Relaxed crystal structures

Sr2CuO2F2 (I4/mmm), relaxed in r2SCAN+U:
{"group": "I4/mmm", "cell": {"a": 3.966, "c": 12.778}, "sites": [["Sr", "4e", 0, 0, 0.366], ["Cu", "2a", 0, 0, 0], ["O", "4c", 0, 0.5, 0], ["F", "4d", 0, 0.5, 0.25]]}

Sr3Cu4O8 (P21/c), relaxed in r2SCAN+U:
{"group": "P2_1/c", "cell": {"a": 6.738, "b": 6.851, "c": 10.961, "beta": 125.66}, "sites": [["Sr", "2b", 0.5, 0, 0], ["Sr", "4e", 0.4968, 0.007, 0.3293], ["Cu", "4e", -0.0034, 0.7836, 0.185], ["Cu", "4e", -0.0021, 0.7654, 0.4342], ["O", "4e", 0.2238, 0.7654, 0.1353], ["O", "4e", 0.2372, 0.8116, 0.4033], ["O", "4e", 0.7621, 0.7855, 0.9651], ["O", "4e", 0.7652, 0.8081, 0.2337]]}

Sr6Cu2O9 (P4/mnc), relaxed in r2SCAN+U:
{"group": "P4/mnc", "cell": {"a": 6.648, "c": 11.542}, "sites": [["Sr", "4e", 0, 0, 0.2334], ["Sr", "8h", 0.1572, 0.3238, 0], ["Cu", "4d", 0, 0.5, 0.25], ["O", "2a", 0, 0, 0], ["O", "16i", 0.1259, 0.6552, 0.3609]]}

Sr4Cu2O7 (P4/mbm), relaxed in r2SCAN+U:
{"group": "P4/mbm", "cell": {"a": 6.565, "c": 8.687}, "sites": [["Sr", "4e", 0, 0, 0.2909], ["Sr", "4g", 0.1677, 0.6677, 0], ["Cu", "4f", 0, 0.5, 0.3453], ["O", "2a", 0, 0, 0], ["O", "8k", 0.3584, 0.8584, 0.2003], ["O", "4h", 0.3641, 0.8641, 0.5]]}

Sr4Cu2O7 (C2/m), relaxed in r2SCAN+U:
{"group": "C2/m", "cell": {"a": 9.374, "b": 9.331, "c": 8.683, "beta": 97.6}, "sites": [["Sr", "4g", 0, 0.1708, 0], ["Sr", "4i", 0.3318, 0, 0.0065], ["Sr", "8j", 0.2119, 0.244, 0.7074], ["Cu", "4i", 0.0219, 0, 0.3472], ["Cu", "4i", 0.4786, 0, 0.6516], ["O", "4e", 0.25, 0.25, 0], ["O", "4h", 0, 0.3653, 0.5], ["O", "4i", 0.1122, 0, 0.8215], ["O", "4i", 0.1331, 0, 0.537], ["O", "4i", 0.1706, 0, 0.2277], ["O", "8j", 0.0288, 0.3596, 0.2037]]}

Sr5Cu2O8 (P4/mnc), relaxed in r2SCANh:
{"group": "P4/mnc", "cell": {"a": 6.776, "c": 11.195}, "sites": [["Sr", "2a", 0, 0, 0], ["Sr", "8g", 0.1665, 0.6665, 0.25], ["Cu", "4c", 0, 0.5, 0], ["O", "16i", 0.1078, 0.3382, 0.1163]]}

Cu2OF2 (Fddd), relaxed in HSE06:
{"group": "Fddd", "origin": 2, "cell": {"a": 6.617, "b": 9.221, "c": 10.218}, "sites": [["Cu", "16c", 0, 0, 0], ["O", "8a", 0.125, 0.125, 0.125], ["F", "16g", 0.125, 0.125, 0.873]]}

Cu2OF2 (C2/c), relaxed in HSE06:
{"group": "C2/c", "cell": {"a": 10.135, "b": 4.603, "c": 5.241, "beta": 111.47}, "sites": [["Cu", "8f", 0.0994, 0.7724, 0.0588], ["O", "4e", 0, 0.0187, 0.75], ["F", "8f", 0.1727, 0.529, 0.8344]]}

Cu3OF4 (C2/c), relaxed in HSE06:
{"group": "C2/c", "cell": {"a": 16.816, "b": 4.613, "c": 5.266, "beta": 115.15}, "sites": [["Cu", "8f", 0.0603, 0.7697, 0.0689], ["Cu", "4d", 0.25, 0.75, 0], ["O", "4e", 0, 0.0208, 0.75], ["F", "8f", 0.1056, 0.5327, 0.8518], ["F", "8f", 0.2031, 0.9557, 0.221]]}

Sr3CuO5 (P2/m), relaxed in r2SCAN+U:
{"group": "P2/m", "cell": {"a": 5.326, "b": 8.664, "c": 11.166, "beta": 90.28}, "sites": [["Sr", "2m", 0.2222, 0, 0.6439], ["Sr", "2m", 0.2633, 0, 0.0988], ["Sr", "4o", 0.2249, 0.2987, 0.8688], ["Sr", "4o", 0.2754, 0.2932, 0.3708], ["Cu", "2n", 0.2397, 0.5, 0.6186], ["Cu", "2n", 0.2617, 0.5, 0.1151], ["O", "1b", 0, 0.5, 0], ["O", "1h", 0.5, 0.5, 0.5], ["O", "2m", 0.2251, 0, 0.8753], ["O", "2m", 0.2413, 0, 0.4329], ["O", "2m", 0.2886, 0, 0.305], ["O", "2n", 0.0153, 0.5, 0.2764], ["O", "2n", 0.4907, 0.5, 0.7752], ["O", "4o", 0.2279, 0.2812, 0.6167], ["O", "4o", 0.2745, 0.2821, 0.1084]]}

Sr2Cu2O5 (P2/c), relaxed in r2SCANh:
{"group": "P2/c", "cell": {"a": 6.436, "b": 6.914, "c": 14.038, "beta": 123.55}, "sites": [["Sr", "4g", 0.5373, -0.0072, 0.1348], ["Sr", "2b", 0.5, 0.5, 0], ["Sr", "2f", 0.5, 0.5327, 0.25], ["Cu", "4g", -0.004, 0.2926, 0.3462], ["Cu", "4g", -0.0158, 0.2246, 0.5364], ["O", "4g", 0.2293, 0.3206, 0.3089], ["O", "4g", 0.2145, 0.2731, 0.5002], ["O", "4g", 0.2346, 0.2732, 0.1188], ["O", "4g", 0.2341, 0.1804, 0.6801], ["O", "4g", 0.2713, 0.1876, 0.949]]}

Sr3CuO4F (P4/mbm), relaxed in r2SCAN+U:
{"group": "P4/mbm", "cell": {"a": 6.65, "c": 5.789}, "sites": [["Sr", "2a", 0, 0, 0], ["Sr", "4h", 0.1663, 0.6663, 0.5], ["Cu", "2d", 0, 0.5, 0], ["O", "8k", 0.3598, 0.8598, 0.2215], ["F", "2b", 0, 0, 0.5]]}
